Relaxed structures: R-3m CuAlO2(01-12) on R-3m AgScO2(01-12)

5 cells of CuAlO2(01-12) on 4 of AgScO2(01-12), with [20-2-1] along [01-1-1]; the film is strained by +1.2% and −2.0% in the plane and +0.6% along its normal. The learned potential PET-MAD placed the film on the substrate, for up to three pairs of terminations. DFT then relaxed up to 6 Å on each side of the interface, with the rest of the substrate held and the rest of the film rigid, and the same atoms of each slab alone.

The interface (28 Ag, 40 Al, 40 Cu, 136 O and 28 Sc atoms), relaxed in r2SCAN+rVV10:
272
Lattice="0 6.4604 0 -12.7975 0 0 0 0 50.4" pbc="T T F"
O -9.599 3.623 7.1
O -6.4 3.623 7.1
O -3.2 3.623 7.1
O -0.001 3.623 7.1
Ag -9.599 1.649 7.679
Ag -6.4 1.649 7.679
Ag -3.2 1.649 7.679
Ag -0.001 1.649 7.679
Sc -11.197 4.682 7.69
Sc -7.997 4.682 7.69
Sc -4.798 4.682 7.69
Sc -1.598 4.682 7.69
O -9.598 6.079 8.125
O -6.399 6.079 8.125
O -3.199 6.079 8.125
O 0 6.079 8.125
O -11.197 4.469 9.703
O -7.998 4.469 9.703
O -4.799 4.469 9.703
O -1.599 4.469 9.703
Sc -9.598 5.757 10.209
Sc -6.399 5.757 10.209
Sc -3.2 5.757 10.209
Sc 0 5.757 10.209
Ag -11.197 2.486 10.285
Ag -7.997 2.486 10.285
Ag -4.798 2.486 10.285
Ag -1.599 2.486 10.285
O -11.197 0.5 10.82
O -7.997 0.5 10.82
O -4.798 0.5 10.82
O -1.599 0.5 10.82
O -9.598 5.272 12.279
O -6.399 5.272 12.279
O -3.199 5.272 12.279
O 0 5.272 12.279
Sc -11.198 0.061 12.87
Sc -7.998 0.061 12.87
Sc -4.799 0.061 12.87
Sc -1.6 0.061 12.87
Ag -9.598 3.292 12.87
Ag -6.399 3.292 12.87
Ag -3.199 3.292 12.87
Ag 0 3.292 12.87
O -9.598 1.311 13.461
O -6.399 1.311 13.461
O -3.199 1.311 13.461
O 0 1.311 13.461
O -11.198 6.064 14.935
O -7.998 6.064 14.935
O -4.799 6.064 14.935
O -1.6 6.064 14.935
Sc -9.598 0.854 15.525
Sc -6.399 0.854 15.525
Sc -3.199 0.854 15.525
Sc 0 0.854 15.525
Ag -11.198 4.084 15.525
Ag -7.998 4.084 15.525
Ag -4.799 4.084 15.525
Ag -1.6 4.084 15.525
O -11.198 2.103 16.116
O -7.998 2.103 16.116
O -4.799 2.103 16.116
O -1.6 2.103 16.116
O -9.598 0.396 17.59
O -6.399 0.396 17.59
O -3.199 0.396 17.59
O 0 0.396 17.59
Sc -11.198 1.646 18.181
Sc -7.998 1.646 18.181
Sc -4.799 1.646 18.181
Sc -1.6 1.646 18.181
Ag -9.598 4.876 18.181
Ag -6.399 4.876 18.181
Ag -3.199 4.876 18.181
Ag 0 4.876 18.181
O -9.598 2.896 18.771
O -6.399 2.896 18.771
O -3.199 2.896 18.771
O 0 2.896 18.771
O -11.267 1.124 20.206
O -7.948 1.086 20.197
O -4.74 1.258 20.258
O -1.651 1.292 20.273
Sc -9.579 2.261 20.799
Sc -6.398 2.403 20.826
Sc -0.019 2.445 20.817
Ag -11.163 5.587 20.817
Ag -4.826 5.738 20.809
Ag -1.615 5.773 20.811
Sc -3.216 2.591 20.861
Ag -8.01 5.553 20.887
O -11.11 3.57 21.384
O -4.898 3.764 21.389
O -1.551 3.807 21.392
O -8.045 3.544 21.513
O -9.629 1.612 22.722
O -6.271 1.871 22.847
O -0.141 2.036 22.955
O -3.16 2.486 23.005
Ag -12.729 6.455 23.227
Sc -11.157 3.035 23.34
Ag -3.472 0.521 23.449
Sc -8.021 2.773 23.482
Sc -4.948 3.475 23.48
Sc -1.478 3.615 23.463
Ag -6.549 6.311 23.491
O -12.51 4.461 23.647
Ag -9.56 5.97 23.553
O -4.06 5.177 24.11
O -6.789 4.306 24.192
O -9.627 3.62 24.499
O -7.504 2.204 25.543
O -2.054 4.645 25.549
O -10.01 0.978 25.6
O -4.815 3.312 25.631
O -12.453 6.107 25.701
Al -6.618 3.835 26.02
Al -3.948 4.976 25.952
Cu -6.66 0.629 26.129
Al -9.241 2.647 26.097
Cu -4.011 1.773 26.171
Cu -11.748 4.484 26.199
Cu -9.17 5.883 26.211
Al -11.641 1.102 26.34
Cu -1.4 3.143 26.335
Al -1.353 6.201 26.267
O -3.147 0.193 26.56
O -5.773 5.483 26.563
O -0.678 1.526 26.717
O -11.037 2.871 26.733
O -8.38 4.271 26.712
O -6.368 3.384 27.918
O -3.79 4.645 27.9
O -8.941 2.116 27.954
O -11.475 0.775 28.11
O -1.237 5.924 28.067
Al -5.584 5.024 28.433
Cu -8.14 0.529 28.485
Cu -5.59 1.798 28.461
Cu -3.053 3.069 28.504
Al -8.13 3.749 28.491
Al -3.047 6.28 28.491
Al -0.485 1.141 28.568
Al -10.694 2.45 28.552
Cu -0.46 4.359 28.602
Cu -10.696 5.657 28.588
O -4.808 0.21 29.016
O -7.36 5.404 29.049
O -2.272 1.49 29.05
O -12.495 2.78 29.091
O -9.928 4.084 29.082
O -7.911 3.286 30.34
O -5.354 4.575 30.322
O -2.812 5.861 30.342
O -0.255 0.696 30.375
O -10.476 1.993 30.371
Cu -9.706 0.41 30.891
Al -2.029 1.056 30.891
Cu -7.147 1.702 30.891
Al -12.267 2.348 30.891
Cu -4.587 2.994 30.891
Al -9.707 3.64 30.891
Cu -2.028 4.286 30.891
Al -7.147 4.932 30.891
Cu -12.266 5.578 30.891
Al -4.588 6.224 30.891
O -6.377 0.123 31.425
O -3.817 1.415 31.425
O -1.258 2.707 31.425
O -11.496 3.999 31.425
O -8.936 5.291 31.425
O -1.818 0.65 32.729
O -12.056 1.942 32.729
O -9.496 3.234 32.729
O -6.937 4.526 32.729
O -4.377 5.818 32.729
Cu -11.283 0.364 33.263
Al -3.606 1.01 33.263
Cu -8.724 1.656 33.263
Al -1.046 2.302 33.263
Cu -6.164 2.948 33.263
Al -11.284 3.594 33.263
Cu -3.605 4.24 33.263
Al -8.725 4.886 33.263
Cu -1.045 5.532 33.263
Al -6.165 6.179 33.263
O -7.954 0.077 33.798
O -5.394 1.369 33.798
O -2.835 2.662 33.798
O -0.275 3.954 33.798
O -10.513 5.246 33.798
O -3.395 0.604 35.102
O -0.835 1.896 35.102
O -11.073 3.188 35.102
O -8.514 4.48 35.102
O -5.954 5.772 35.102
Cu -0.063 0.318 35.636
Al -5.183 0.965 35.636
Cu -10.301 1.61 35.636
Al -2.623 2.257 35.636
Cu -7.741 2.903 35.636
Al -0.064 3.549 35.636
Cu -5.182 4.195 35.636
Al -10.302 4.841 35.636
Cu -2.622 5.487 35.636
Al -7.742 6.133 35.636
O -9.531 0.032 36.17
O -6.971 1.324 36.17
O -4.412 2.616 36.17
O -1.852 3.908 36.17
O -12.09 5.2 36.17
O -4.972 0.558 37.474
O -2.412 1.85 37.474
O -12.65 3.142 37.474
O -10.091 4.434 37.474
O -7.531 5.726 37.474
Cu -1.64 0.273 38.009
Al -6.76 0.919 38.009
Cu -11.878 1.565 38.009
Al -4.2 2.211 38.009
Cu -9.318 2.857 38.009
Al -1.641 3.503 38.009
Cu -6.759 4.149 38.009
Al -11.879 4.795 38.009
Cu -4.199 5.441 38.009
Al -9.319 6.087 38.009
O -8.544 1.274 38.544
O -5.985 2.566 38.544
O -3.425 3.858 38.544
O -0.866 5.15 38.544
O -11.104 6.442 38.544
O -6.542 0.488 39.848
O -3.983 1.78 39.848
O -1.423 3.072 39.848
O -11.661 4.364 39.848
O -9.102 5.656 39.848
Cu -3.209 0.205 40.357
Al -8.321 0.833 40.392
Cu -0.65 1.497 40.357
Al -5.762 2.125 40.392
Cu -10.888 2.789 40.357
Al -3.202 3.417 40.392
Cu -8.328 4.081 40.357
Al -0.643 4.709 40.392
Cu -5.769 5.373 40.357
Al -10.881 6.001 40.392
O -10.114 1.207 40.866
O -7.555 2.499 40.866
O -4.995 3.791 40.866
O -2.436 5.083 40.866
O -12.674 6.375 40.866
O -8.134 0.459 42.298
O -5.574 1.751 42.298
O -3.015 3.043 42.298
O -0.456 4.335 42.298
O -10.694 5.627 42.298
Al -9.983 0.955 42.693
Al -7.424 2.248 42.693
Al -4.864 3.54 42.693
Al -2.305 4.832 42.693
Al -12.543 6.124 42.693
Cu -4.782 0.141 42.766
Cu -2.222 1.433 42.766
Cu -12.46 2.725 42.766
Cu -9.901 4.018 42.766
Cu -7.341 5.31 42.766
O -11.683 1.144 43.294
O -9.123 2.436 43.294
O -6.564 3.728 43.294
O -4.004 5.02 43.294
O -1.445 6.312 43.294

The strained slab of R-3m CuAlO2(01-12) alone (40 Al, 40 Cu and 80 O atoms), relaxed in r2SCAN+rVV10:
160
Lattice="0 6.4604 0 -12.7975 0 0 0 0 30.72" pbc="T T F"
O -9.931 0.888 6.518
O -7.372 2.18 6.518
O -4.812 3.472 6.518
O -2.253 4.764 6.518
O -12.491 6.056 6.518
Cu -6.596 0.603 7.064
Al -11.63 1.075 7.122
Cu -4.036 1.895 7.064
Al -9.071 2.367 7.122
Cu -1.477 3.187 7.064
Al -6.511 3.659 7.122
Cu -11.715 4.479 7.064
Al -3.952 4.951 7.122
Cu -9.155 5.771 7.064
Al -1.392 6.243 7.122
O -3.245 0.28 7.514
O -0.685 1.572 7.514
O -10.923 2.864 7.514
O -8.363 4.156 7.514
O -5.804 5.448 7.514
O -11.496 0.816 8.937
O -8.937 2.108 8.936
O -6.377 3.4 8.936
O -3.818 4.692 8.937
O -1.258 5.984 8.937
Al -0.492 1.191 9.416
Al -10.73 2.483 9.416
Al -8.171 3.775 9.416
Al -5.611 5.067 9.416
Al -3.052 6.359 9.416
Cu -8.162 0.528 9.453
Cu -5.602 1.819 9.453
Cu -3.043 3.111 9.453
Cu -0.483 4.403 9.453
Cu -10.721 5.696 9.453
O -4.829 0.241 9.958
O -2.27 1.533 9.958
O -12.508 2.825 9.958
O -9.948 4.117 9.958
O -7.389 5.41 9.958
O -0.265 0.742 11.259
O -10.502 2.034 11.259
O -7.943 3.326 11.259
O -5.383 4.618 11.259
O -2.824 5.91 11.259
Cu -9.727 0.451 11.8
Al -2.049 1.098 11.8
Cu -7.167 1.744 11.8
Al -12.287 2.39 11.8
Cu -4.608 3.036 11.8
Al -9.727 3.682 11.8
Cu -2.048 4.328 11.8
Al -7.168 4.974 11.8
Cu -12.286 5.62 11.8
Al -4.608 6.266 11.8
O -6.397 0.165 12.335
O -3.838 1.457 12.335
O -1.278 2.749 12.335
O -11.516 4.041 12.335
O -8.957 5.333 12.335
O -1.838 0.691 13.639
O -12.076 1.983 13.639
O -9.517 3.275 13.639
O -6.957 4.567 13.639
O -4.398 5.859 13.639
Cu -11.304 0.406 14.173
Al -3.626 1.052 14.173
Cu -8.744 1.698 14.173
Al -1.066 2.344 14.173
Cu -6.185 2.99 14.173
Al -11.304 3.636 14.173
Cu -3.625 4.282 14.173
Al -8.745 4.928 14.173
Cu -1.066 5.574 14.173
Al -6.185 6.22 14.173
O -7.974 0.119 14.707
O -5.415 1.411 14.707
O -2.855 2.703 14.707
O -0.296 3.995 14.707
O -10.534 5.287 14.707
O -3.415 0.645 16.012
O -0.856 1.938 16.012
O -11.094 3.23 16.012
O -8.534 4.522 16.012
O -5.975 5.814 16.012
Cu -0.083 0.36 16.546
Al -5.203 1.006 16.546
Cu -10.321 1.652 16.546
Al -2.643 2.298 16.546
Cu -7.762 2.944 16.546
Al -0.084 3.59 16.546
Cu -5.202 4.236 16.546
Al -10.322 4.882 16.546
Cu -2.643 5.528 16.546
Al -7.762 6.174 16.546
O -9.551 0.073 17.08
O -6.992 1.365 17.08
O -4.432 2.657 17.08
O -1.873 3.95 17.08
O -12.111 5.242 17.08
O -4.992 0.6 18.384
O -2.433 1.892 18.384
O -12.671 3.184 18.384
O -10.111 4.476 18.384
O -7.552 5.768 18.384
Cu -1.66 0.314 18.918
Al -6.78 0.96 18.918
Cu -11.898 1.606 18.918
Al -4.221 2.252 18.918
Cu -9.339 2.898 18.918
Al -1.661 3.545 18.918
Cu -6.779 4.191 18.918
Al -11.899 4.837 18.918
Cu -4.22 5.483 18.918
Al -9.339 6.129 18.918
O -11.124 0.023 19.454
O -8.564 1.315 19.454
O -6.005 2.607 19.454
O -3.445 3.899 19.454
O -0.886 5.191 19.454
O -6.563 0.529 20.757
O -4.003 1.821 20.757
O -1.444 3.114 20.757
O -11.682 4.406 20.757
O -9.122 5.698 20.757
Cu -3.23 0.247 21.267
Al -8.342 0.874 21.302
Cu -0.67 1.539 21.267
Al -5.782 2.166 21.302
Cu -10.908 2.831 21.267
Al -3.223 3.459 21.302
Cu -8.349 4.123 21.267
Al -0.663 4.751 21.302
Cu -5.789 5.415 21.267
Al -10.901 6.043 21.302
O -10.135 1.248 21.776
O -7.575 2.541 21.776
O -5.016 3.833 21.776
O -2.456 5.125 21.776
O -12.694 6.417 21.776
O -8.154 0.5 23.208
O -5.595 1.792 23.208
O -3.035 3.084 23.208
O -0.476 4.376 23.208
O -10.714 5.668 23.208
Al -10.004 0.997 23.603
Al -7.444 2.289 23.603
Al -4.885 3.581 23.603
Al -2.325 4.873 23.603
Al -12.563 6.165 23.603
Cu -4.802 0.183 23.676
Cu -2.243 1.475 23.676
Cu -12.48 2.767 23.676
Cu -9.921 4.059 23.676
Cu -7.362 5.351 23.676
O -11.703 1.186 24.203
O -9.144 2.478 24.203
O -6.584 3.77 24.203
O -4.025 5.062 24.203
O -1.465 6.354 24.203
